Relaxed structures from a DFT study of interstitial H near the interface of pseudomorphic Si0.75Ge0.25 on Si(001)

They can include metastable forms and reference structures, such as a clean host or a free molecule. Learned potentials proposed many of the starting structures, and made any amorphous part.

A periodic cell (Ge30HSi210, charge -1), relaxed in r2SCAN:
241
Lattice="12.174 0 0 0 12.174 0 0 0 32.9198" pbc="T T T"
Si 7.917 0.6 0.689
Si 11.565 1.854 0.696
Si 3.04 3.033 0.712
Si 6.681 4.289 0.693
Ge 10.347 5.477 0.717
Si 1.833 6.686 0.712
Si 5.473 7.928 0.708
Ge 9.125 9.138 0.716
Ge 0.632 10.31 0.691
Si 4.272 11.566 0.715
Ge 0.015 0.025 2.09
Si 3.661 1.216 2.082
Ge 7.312 2.445 2.085
Si 10.971 3.634 2.108
Si 2.409 4.851 2.064
Si 6.107 6.111 2.058
Si 9.753 7.311 2.122
Si 1.232 8.482 2.11
Si 4.859 9.74 2.089
Si 8.476 10.98 2.09
Ge 4.25 5.498 3.442
Si 7.913 6.712 3.44
Si 1.865 0.611 3.469
Si 5.471 1.798 3.463
Si 9.164 3.031 3.479
Si 0.605 4.276 3.462
Si 11.582 7.896 3.478
Si 3.042 9.137 3.468
Si 6.673 10.354 3.464
Ge 10.309 11.569 3.499
Si 6.089 0.004 4.843
Si 3.613 7.32 4.844
Si 7.296 8.518 4.794
Si 10.974 9.711 4.832
Si 2.467 10.975 4.828
Si 9.722 1.245 4.896
Ge 1.211 2.435 4.871
Ge 4.87 3.627 4.879
Ge 8.533 4.879 4.856
Si 0.005 6.079 4.859
Si 7.889 0.641 6.226
Si 1.823 6.684 6.228
Ge 5.48 7.885 6.208
Ge 9.136 9.082 6.206
Ge 0.62 10.368 6.226
Si 4.262 11.615 6.204
Si 11.536 1.827 6.273
Si 3.031 3.05 6.286
Si 6.708 4.253 6.265
Si 10.383 5.466 6.254
Si 0 0.028 7.645
Si 3.656 1.225 7.622
Si 7.304 2.44 7.623
Si 10.958 3.652 7.641
Si 2.429 4.878 7.626
Si 6.08 6.054 7.627
Si 9.723 7.25 7.622
Si 1.209 8.499 7.587
Ge 4.881 9.786 7.603
Ge 8.538 10.976 7.617
Si 1.833 0.63 8.993
Si 5.476 1.854 8.983
Si 9.126 3.032 8.999
Si 0.613 4.266 9.004
Si 4.261 5.446 8.991
Si 7.904 6.65 8.977
Ge 11.555 7.916 9.005
Ge 3.006 9.144 9.004
Si 6.71 10.356 9.003
Si 10.375 11.575 9.025
Ge 6.115 0.026 10.379
Si 9.73 1.212 10.369
Si 1.251 2.453 10.362
Si 4.865 3.646 10.383
Si 8.486 4.845 10.357
Si 0.025 6.076 10.387
Ge 3.658 7.269 10.411
Ge 7.313 8.505 10.378
Si 10.952 9.762 10.413
Si 2.377 10.986 10.377
Ge 11.588 1.796 11.747
Ge 10.32 5.507 11.738
Si 7.949 0.628 11.788
Si 3.044 3.054 11.761
Si 6.685 4.258 11.754
Si 1.808 6.673 11.795
Si 5.497 7.876 11.796
Si 9.136 9.16 11.78
Si 0.606 10.342 11.772
Ge 4.22 11.579 11.766
Si 7.316 2.454 13.126
Si 9.698 7.336 13.142
Si 1.237 8.524 13.128
Si 3.61 1.241 13.151
Ge 10.952 3.656 13.177
Si 2.446 4.864 13.151
Si 6.094 6.064 13.158
Ge 4.878 9.713 13.186
Si 8.527 10.971 13.154
Si 0.007 12.135 13.166
Si 1.825 0.574 14.521
Ge 5.473 1.83 14.528
Si 9.086 3.072 14.537
Si 0.644 4.253 14.521
Si 4.263 5.48 14.526
Si 7.906 6.701 14.527
Ge 11.552 7.945 14.513
Si 10.349 11.556 14.521
Si 3.017 9.106 14.555
Si 6.729 10.36 14.552
Ge 9.706 1.221 15.91
Ge 1.227 2.417 15.921
Si 4.871 3.684 15.92
Si 8.508 4.886 15.909
Ge 0.014 6.065 15.923
Si 3.657 7.295 15.908
Si 7.315 8.523 15.901
Si 10.94 9.77 15.926
Si 2.429 10.943 15.905
Si 6.081 12.153 15.925
Si 7.872 0.595 17.311
Si 11.545 1.829 17.308
Si 3.078 3.053 17.299
Si 6.695 4.269 17.283
Si 10.322 5.464 17.292
Si 1.856 6.695 17.3
Si 5.486 7.921 17.262
Si 9.123 9.135 17.283
Si 0.601 10.358 17.278
Si 4.249 11.555 17.275
Si 12.157 0.003 18.649
Si 3.669 1.219 18.644
Si 6.087 6.099 18.637
Si 9.738 7.305 18.639
Si 1.215 8.521 18.635
Si 4.877 9.737 18.638
Si 7.28 2.435 18.657
Si 10.943 3.652 18.662
Si 2.444 4.868 18.66
Si 8.495 10.946 18.664
Si 1.822 0.62 19.978
Si 5.482 1.79 20.041
Si 9.116 3.034 20.014
Si 0.607 4.261 20.011
Si 4.271 5.486 20.012
Si 7.912 6.702 20.002
Si 11.562 7.917 20.001
Si 3.044 9.128 19.98
Si 6.669 10.373 20.038
Si 10.332 11.559 20.011
Si 2.4 10.95 21.304
Si 9.718 1.208 21.378
Si 1.22 2.433 21.368
Si 4.877 3.651 21.359
Si 8.517 4.871 21.366
Si 0 6.093 21.365
Si 3.651 7.313 21.369
Si 7.296 8.524 21.36
Si 10.948 9.737 21.374
Si 5.967 12.133 21.456
Si 7.874 0.586 22.709
Si 11.557 1.826 22.723
Si 3.048 3.074 22.722
Si 6.699 4.248 22.732
Si 10.347 5.481 22.725
Si 1.82 6.71 22.73
Si 5.493 7.893 22.727
Si 9.12 9.128 22.723
Si 0.615 10.358 22.715
Si 4.007 11.484 22.919
H 2.698 11.05 23.896
Si 0.015 0.009 24.08
Si 3.659 1.291 24.113
Si 7.32 2.42 24.082
Si 10.963 3.657 24.085
Si 2.432 4.886 24.087
Si 6.09 6.072 24.09
Si 9.741 7.308 24.087
Si 1.225 8.54 24.081
Si 4.916 9.689 24.115
Si 8.531 10.962 24.084
Si 1.839 0.619 25.438
Si 9.138 3.042 25.444
Si 7.917 6.693 25.449
Si 11.574 7.918 25.44
Si 3.055 9.139 25.439
Si 10.36 11.575 25.439
Si 5.496 1.848 25.454
Si 0.612 4.265 25.451
Si 4.261 5.481 25.453
Si 6.724 10.339 25.455
Si 6.086 -0.001 26.802
Si 9.745 1.219 26.811
Si 1.213 2.435 26.812
Si 4.875 3.659 26.817
Si 8.523 4.865 26.809
Si 0.002 6.093 26.808
Si 3.645 7.31 26.808
Si 7.318 8.518 26.819
Si 10.965 9.746 26.803
Si 2.446 10.966 26.796
Si 7.911 0.61 28.164
Si 11.566 1.837 28.177
Si 3.043 3.048 28.169
Si 6.696 4.266 28.178
Si 10.349 5.476 28.168
Si 1.831 6.693 28.172
Si 5.479 7.909 28.163
Si 9.144 9.132 28.173
Si 0.624 10.354 28.161
Si 4.26 11.568 28.169
Si 0.008 0.003 29.525
Si 3.655 1.224 29.531
Si 7.301 2.433 29.533
Si 10.955 3.656 29.543
Si 2.438 4.871 29.533
Si 6.085 6.091 29.534
Si 9.742 7.301 29.529
Si 1.225 8.527 29.525
Si 4.877 9.737 29.52
Si 8.525 10.962 29.529
Si 1.831 0.611 30.892
Si 5.476 1.829 30.901
Si 9.124 3.043 30.896
Si 0.617 4.263 30.896
Si 4.259 5.482 30.9
Si 7.909 6.701 30.888
Si 11.572 7.909 30.88
Si 3.058 9.127 30.886
Si 6.696 10.351 30.887
Si 10.355 11.575 30.884
Si 8.497 4.869 32.243
Si 0.023 6.098 32.249
Si 7.28 8.52 32.245
Si 10.956 9.737 32.221
Si 2.476 10.961 32.239
Si 9.745 1.219 32.26
Si 1.221 2.436 32.257
Si 4.86 3.655 32.265
Si 3.653 7.307 32.268
Si 6.089 12.172 32.258

A periodic cell (Ge30HSi210, charge -1), relaxed in r2SCAN:
241
Lattice="12.174 0 0 0 12.174 0 0 0 32.9198" pbc="T T T"
Si 7.91 0.599 0.693
Si 11.56 1.851 0.697
Si 3.037 3.032 0.713
Si 6.68 4.288 0.693
Ge 10.343 5.475 0.718
Si 1.828 6.684 0.71
Si 5.468 7.927 0.707
Ge 9.119 9.135 0.716
Ge 0.626 10.309 0.691
Si 4.267 11.565 0.717
Ge 0.011 0.024 2.091
Si 3.658 1.216 2.084
Ge 7.308 2.445 2.087
Si 10.968 3.633 2.109
Si 2.406 4.851 2.064
Si 6.105 6.11 2.058
Si 9.75 7.31 2.122
Si 1.229 8.481 2.109
Si 4.856 9.739 2.089
Si 8.472 10.979 2.091
Ge 4.249 5.497 3.441
Si 7.911 6.712 3.441
Si 1.862 0.61 3.47
Si 5.468 1.799 3.465
Si 9.162 3.03 3.48
Si 0.603 4.275 3.463
Si 11.58 7.896 3.479
Si 3.039 9.136 3.468
Si 6.67 10.353 3.465
Ge 10.306 11.568 3.501
Si 6.089 0.004 4.843
Si 3.612 7.32 4.844
Si 7.296 8.518 4.795
Si 10.974 9.711 4.833
Si 2.466 10.975 4.828
Si 9.721 1.245 4.897
Ge 1.211 2.435 4.872
Ge 4.869 3.628 4.88
Ge 8.532 4.879 4.857
Si 0.005 6.079 4.859
Si 7.889 0.641 6.227
Si 1.823 6.684 6.228
Ge 5.48 7.885 6.208
Ge 9.136 9.082 6.207
Ge 0.62 10.368 6.227
Si 4.262 11.615 6.205
Si 11.536 1.827 6.274
Si 3.031 3.05 6.287
Si 6.707 4.254 6.266
Si 10.382 5.466 6.255
Si 0.001 0.029 7.646
Si 3.658 1.226 7.623
Si 7.305 2.441 7.624
Si 10.959 3.652 7.642
Si 2.43 4.879 7.627
Si 6.082 6.055 7.628
Si 9.724 7.25 7.622
Si 1.211 8.5 7.587
Ge 4.883 9.787 7.603
Ge 8.54 10.977 7.618
Si 1.836 0.631 8.993
Si 5.479 1.855 8.984
Si 9.127 3.033 9
Si 0.615 4.268 9.005
Si 4.263 5.447 8.992
Si 7.906 6.651 8.978
Ge 11.557 7.916 9.005
Ge 3.008 9.145 9.003
Si 6.712 10.356 9.004
Si 10.378 11.577 9.026
Ge 6.119 0.028 10.38
Si 9.735 1.214 10.371
Si 1.255 2.454 10.363
Si 4.869 3.647 10.384
Si 8.489 4.846 10.358
Si 0.028 6.078 10.388
Ge 3.662 7.271 10.411
Ge 7.317 8.506 10.38
Si 10.956 9.763 10.412
Si 2.381 10.987 10.377
Ge 11.593 1.798 11.748
Ge 10.323 5.51 11.738
Si 7.954 0.63 11.79
Si 3.048 3.055 11.761
Si 6.69 4.259 11.755
Si 1.812 6.675 11.795
Si 5.501 7.877 11.797
Si 9.14 9.162 11.78
Si 0.61 10.343 11.771
Ge 4.225 11.579 11.766
Si 7.324 2.456 13.128
Si 9.703 7.34 13.143
Si 1.242 8.526 13.129
Si 3.616 1.242 13.151
Ge 10.96 3.661 13.178
Si 2.452 4.866 13.15
Si 6.099 6.066 13.16
Ge 4.883 9.714 13.187
Si 8.532 10.973 13.156
Si 0.013 12.135 13.164
Si 1.831 0.573 14.519
Ge 5.48 1.833 14.528
Si 9.095 3.075 14.537
Si 0.652 4.258 14.523
Si 4.267 5.481 14.528
Si 7.911 6.707 14.527
Ge 11.558 7.947 14.514
Si 10.357 11.558 14.521
Si 3.023 9.107 14.556
Si 6.735 10.36 14.554
Ge 9.719 1.224 15.909
Ge 1.232 2.417 15.916
Si 4.876 3.684 15.921
Si 8.52 4.893 15.905
Ge 0.028 6.073 15.929
Si 3.663 7.296 15.911
Si 7.318 8.525 15.907
Si 10.95 9.773 15.927
Si 2.435 10.944 15.905
Si 6.088 12.156 15.926
Si 7.884 0.597 17.306
Si 11.557 1.831 17.311
Si 3.078 3.051 17.296
Si 6.705 4.282 17.274
Si 10.336 5.467 17.292
Si 1.868 6.704 17.312
Si 5.49 7.92 17.269
Si 9.135 9.133 17.282
Si 0.611 10.359 17.281
Si 4.256 11.558 17.275
Si 3.66 1.215 18.644
Si 7.302 2.45 18.638
Si 6.09 6.096 18.643
Si 9.754 7.306 18.642
Si 4.87 9.737 18.64
Si 0 0.005 18.65
Si 10.953 3.656 18.662
Si 2.45 4.864 18.657
Si 1.236 8.536 18.651
Si 8.516 10.949 18.658
Si 1.827 0.608 20.004
Si 5.486 1.834 20.002
Si 9.127 3.04 20.014
Si 0.613 4.27 20.013
Si 4.264 5.487 20.012
Si 7.925 6.699 19.997
Si 11.578 7.92 20.009
Si 3.057 9.141 20.019
Si 6.692 10.342 20.017
Si 10.351 11.561 20.011
Si 6.108 0.021 21.363
Si 9.744 1.214 21.374
Si 1.222 2.438 21.365
Si 4.873 3.656 21.366
Si 8.522 4.872 21.368
Si 0.011 6.095 21.377
Si 3.665 7.315 21.38
Si 7.331 8.513 21.368
Si 10.967 9.745 21.381
Si 2.454 10.968 21.38
Si 7.928 0.592 22.738
Si 11.572 1.83 22.729
Si 3.042 3.062 22.73
Si 6.701 4.246 22.733
Si 10.35 5.484 22.728
Si 1.835 6.715 22.737
Si 5.524 7.862 22.707
Si 9.139 9.136 22.738
Si 0.625 10.357 22.734
Si 4.271 11.639 22.705
H 3.308 9.224 22.92
Si 4.618 9.658 23.902
Si 12.166 0.001 24.091
Si 3.657 1.248 24.094
Si 7.308 2.42 24.089
Si 10.956 3.655 24.089
Si 2.428 4.883 24.088
Si 6.102 6.066 24.096
Si 9.729 7.301 24.095
Si 1.223 8.534 24.101
Si 8.484 10.936 24.114
Si 1.828 0.609 25.447
Si 4.258 5.483 25.449
Si 11.557 7.914 25.443
Si 6.575 10.306 25.364
Si 10.331 11.56 25.443
Si 5.483 1.824 25.46
Si 9.13 3.041 25.451
Si 0.607 4.265 25.452
Si 7.909 6.696 25.461
Si 3.006 9.123 25.511
Si 9.733 1.212 26.812
Si 1.215 2.435 26.81
Si 4.87 3.655 26.809
Si 8.519 4.867 26.814
Si 12.165 6.091 26.812
Si 3.65 7.299 26.833
Si 7.286 8.55 26.78
Si 10.945 9.738 26.809
Si 2.427 10.967 26.835
Si 6.087 12.138 26.78
Si 7.892 0.602 28.157
Si 11.562 1.828 28.172
Si 3.044 3.045 28.17
Si 6.691 4.259 28.176
Si 10.344 5.473 28.175
Si 1.82 6.689 28.177
Si 5.488 7.911 28.165
Si 9.111 9.13 28.159
Si 0.594 10.354 28.174
Si 4.266 11.573 28.171
Si 12.167 0.003 29.536
Si 3.654 1.221 29.535
Si 7.296 2.426 29.53
Si 10.953 3.651 29.541
Si 2.43 4.867 29.535
Si 6.082 6.087 29.532
Si 9.728 7.306 29.523
Si 1.215 8.525 29.528
Si 4.87 9.736 29.52
Si 8.513 10.959 29.526
Si 1.825 0.609 30.893
Si 5.473 1.83 30.905
Si 9.12 3.037 30.894
Si 0.611 4.259 30.899
Si 4.255 5.48 30.898
Si 7.904 6.697 30.888
Si 11.559 7.907 30.878
Si 3.051 9.126 30.887
Si 6.687 10.35 30.888
Si 10.339 11.574 30.888
Si 8.496 4.866 32.241
Si 0.016 6.097 32.248
Si 7.274 8.517 32.244
Si 10.949 9.735 32.221
Si 2.47 10.96 32.241
Si 9.736 1.218 32.264
Si 1.217 2.433 32.26
Si 4.856 3.656 32.267
Si 3.647 7.305 32.266
Si 6.084 12.171 32.261

A periodic cell (Ge30HSi210, charge -1), relaxed in r2SCAN:
241
Lattice="12.174 0 0 0 12.174 0 0 0 32.9198" pbc="T T T"
Si 7.909 0.61 0.7
Si 11.558 1.865 0.703
Si 3.034 3.045 0.722
Si 6.679 4.301 0.705
Ge 10.34 5.485 0.724
Si 1.825 6.695 0.717
Si 5.466 7.937 0.718
Ge 9.117 9.145 0.724
Ge 0.624 10.319 0.699
Si 4.26 11.579 0.73
Ge 0.009 0.035 2.096
Si 3.652 1.227 2.093
Ge 7.306 2.453 2.093
Si 10.965 3.643 2.115
Si 2.404 4.861 2.071
Si 6.104 6.121 2.067
Si 9.747 7.319 2.128
Si 1.227 8.49 2.116
Si 4.853 9.749 2.096
Si 8.469 10.987 2.096
Ge 4.247 5.505 3.446
Si 7.91 6.718 3.446
Si 1.859 0.618 3.477
Si 5.466 1.805 3.469
Si 9.16 3.037 3.484
Si 0.601 4.283 3.468
Si 11.579 7.902 3.483
Si 3.037 9.143 3.474
Si 6.669 10.359 3.468
Ge 10.304 11.575 3.504
Si 6.087 0.009 4.845
Si 3.61 7.325 4.848
Si 7.295 8.524 4.8
Si 10.972 9.716 4.835
Si 2.464 10.98 4.83
Si 9.719 1.25 4.899
Ge 1.207 2.441 4.876
Ge 4.868 3.632 4.883
Ge 8.531 4.885 4.86
Si 0.003 6.084 4.862
Si 7.888 0.643 6.228
Si 1.823 6.685 6.229
Ge 5.48 7.887 6.211
Ge 9.136 9.084 6.209
Ge 0.62 10.37 6.228
Si 4.262 11.618 6.205
Si 11.534 1.829 6.276
Si 3.031 3.052 6.288
Si 6.707 4.256 6.268
Si 10.382 5.468 6.257
Si 0.001 0.029 7.645
Si 3.659 1.226 7.621
Si 7.305 2.441 7.623
Si 10.959 3.653 7.642
Si 2.43 4.879 7.627
Si 6.081 6.054 7.628
Si 9.723 7.251 7.622
Si 1.21 8.5 7.586
Ge 4.883 9.787 7.602
Ge 8.54 10.978 7.617
Si 1.838 0.628 8.99
Si 5.48 1.852 8.981
Si 9.128 3.03 8.998
Si 0.617 4.265 9.003
Si 4.264 5.444 8.99
Si 7.907 6.647 8.976
Ge 11.558 7.913 9.003
Ge 3.009 9.142 9.001
Si 6.713 10.353 9.001
Si 10.379 11.574 9.024
Ge 6.121 0.024 10.375
Si 9.736 1.21 10.367
Si 1.259 2.45 10.357
Si 4.871 3.643 10.382
Si 8.49 4.842 10.355
Si 0.029 6.073 10.384
Ge 3.662 7.266 10.408
Ge 7.316 8.5 10.376
Si 10.956 9.758 10.41
Si 2.382 10.983 10.372
Ge 11.598 1.789 11.739
Ge 10.326 5.502 11.733
Si 7.956 0.622 11.784
Si 3.051 3.049 11.757
Si 6.693 4.252 11.752
Si 1.814 6.668 11.791
Si 5.502 7.869 11.792
Si 9.14 9.152 11.774
Si 0.613 10.335 11.765
Ge 4.227 11.573 11.759
Si 3.619 1.233 13.143
Si 7.329 2.446 13.12
Si 2.453 4.858 13.147
Si 9.703 7.329 13.135
Si 1.245 8.518 13.122
Si 8.531 10.96 13.143
Ge 10.966 3.649 13.168
Si 6.101 6.056 13.152
Ge 4.884 9.706 13.178
Si 0.016 12.126 13.156
Si 1.835 0.562 14.51
Ge 5.486 1.819 14.519
Si 9.106 3.059 14.524
Si 0.655 4.247 14.517
Si 4.271 5.468 14.522
Si 7.913 6.693 14.519
Ge 11.559 7.936 14.504
Si 3.026 9.097 14.548
Si 6.737 10.349 14.544
Si 10.358 11.539 14.505
Ge 9.721 1.2 15.893
Ge 1.236 2.403 15.907
Si 4.881 3.669 15.912
Si 8.53 4.875 15.889
Ge 0.026 6.061 15.919
Si 3.667 7.284 15.9
Si 7.321 8.514 15.897
Si 10.951 9.759 15.916
Si 2.438 10.932 15.896
Si 6.091 12.142 15.919
Si 7.888 0.582 17.297
Si 11.559 1.8 17.289
Si 3.083 3.038 17.286
Si 6.722 4.255 17.252
Si 10.334 5.455 17.283
Si 1.872 6.688 17.294
Si 5.494 7.907 17.256
Si 9.137 9.12 17.272
Si 0.612 10.345 17.268
Si 4.258 11.545 17.265
Si 3.665 1.201 18.639
Si 7.306 2.429 18.633
Si 10.943 3.621 18.626
Si 2.452 4.853 18.645
Si 6.122 6.074 18.606
Si 9.749 7.296 18.637
Si 1.23 8.518 18.633
Si 4.875 9.725 18.63
Si 8.521 10.935 18.646
Si 0.002 12.156 18.647
Si 1.832 0.596 20.001
Si 5.489 1.813 20.002
Si 9.128 3.032 20.004
Si 0.606 4.22 19.969
Si 4.307 5.449 19.967
Si 7.924 6.692 19.998
Si 11.579 7.912 19.996
Si 3.048 9.127 19.997
Si 6.694 10.333 20.004
Si 10.349 11.552 20.007
Si 12.143 6.033 21.3
Si 3.724 7.281 21.296
Si 9.737 1.21 21.368
Si 1.22 2.42 21.36
Si 4.881 3.639 21.362
Si 8.528 4.865 21.362
Si 7.304 8.512 21.368
Si 10.955 9.725 21.369
Si 2.446 10.947 21.367
Si 6.095 12.161 21.364
Si 1.949 6.366 22.466
Si 7.913 0.606 22.732
Si 11.555 1.853 22.724
Si 3.058 3.001 22.717
Si 6.704 4.254 22.725
Si 10.348 5.49 22.731
Si 5.483 7.902 22.735
Si 9.124 9.138 22.732
Si 0.582 10.429 22.717
Si 4.272 11.551 22.726
H 1.523 7.613 23.413
Si 12.158 0.048 24.101
Si 3.661 1.194 24.093
Si 7.306 2.432 24.089
Si 10.947 3.672 24.092
Si 2.461 4.793 24.099
Si 6.092 6.079 24.09
Si 9.732 7.315 24.087
Si 4.869 9.732 24.085
Si 8.515 10.962 24.1
Si 1.093 8.861 24.356
Si 4.261 5.489 25.449
Si 1.823 0.629 25.457
Si 5.478 1.83 25.452
Si 9.125 3.054 25.454
Si 0.6 4.278 25.452
Si 7.911 6.703 25.455
Si 11.492 7.942 25.525
Si 3.075 9.193 25.518
Si 6.686 10.354 25.457
Si 10.339 11.581 25.462
Si 6.08 0.008 26.82
Si 9.731 1.232 26.823
Si 1.216 2.455 26.815
Si 4.865 3.66 26.811
Si 8.516 4.876 26.816
Si 12.171 6.097 26.822
Si 3.641 7.308 26.813
Si 7.296 8.53 26.819
Si 10.92 9.775 26.858
Si 2.438 11.006 26.851
Si 7.902 0.623 28.182
Si 11.563 1.842 28.178
Si 3.042 3.063 28.177
Si 6.687 4.272 28.178
Si 10.339 5.487 28.179
Si 1.82 6.714 28.18
Si 5.469 7.923 28.173
Si 9.097 9.157 28.208
Si 0.603 10.367 28.185
Si 4.264 11.601 28.208
Si 12.172 0.019 29.545
Si 7.291 2.447 29.543
Si 10.951 3.666 29.547
Si 2.432 4.888 29.539
Si 6.072 6.097 29.537
Si 9.725 7.314 29.537
Si 1.213 8.541 29.544
Si 4.864 9.749 29.537
Si 3.65 1.252 29.56
Si 8.497 10.982 29.561
Si 1.822 0.626 30.908
Si 5.472 1.851 30.922
Si 9.119 3.053 30.9
Si 0.61 4.277 30.901
Si 4.251 5.495 30.909
Si 7.896 6.708 30.893
Si 11.556 7.92 30.888
Si 3.046 9.14 30.902
Si 6.674 10.366 30.911
Si 10.343 11.588 30.899
Si 8.49 4.878 32.249
Si 10.947 9.747 32.229
Si 6.074 0.013 32.277
Si 9.735 1.232 32.271
Si 1.215 2.452 32.267
Si 4.854 3.673 32.281
Si 0.014 6.109 32.254
Si 3.645 7.317 32.277
Si 7.27 8.527 32.254
Si 2.467 10.974 32.251
